Relaxed structures from a DFT study of gaseous GaH2I; name: dihydridoiodogallium

They can include metastable forms and fragments. An ion may have rearranged or come apart. Learned potentials proposed many of the starting structures.

The neutral form of GaH2I (1 Ga, 2 H and 1 I atoms, singlet), relaxed in ωB97X-D3(BJ):
4
pbc="F F F"
Ga 0.148 0.149 -0.174
H -0.137 -0.061 -1.687
H 1.183 1.115 0.468
I -1.194 -1.203 1.393

The cation of GaH2I (1 Ga, 2 H and 1 I atoms, charge +1, doublet), relaxed in ωB97X-D3(BJ):
4
pbc="F F F"
Ga 0.235 0.24 -0.336
H -0.371 -0.257 -1.65
H 1.213 1.124 0.44
I -1.076 -1.107 1.546

The anion of GaH2I (1 Ga, 2 H and 1 I atoms, charge -1, doublet), relaxed in ωB97X-D3(BJ):
4
pbc="F F F"
Ga -0.216 0.527 -0.17
H -0.074 -0.076 -1.655
H 1.153 1.096 0.457
I -0.864 -1.547 1.368
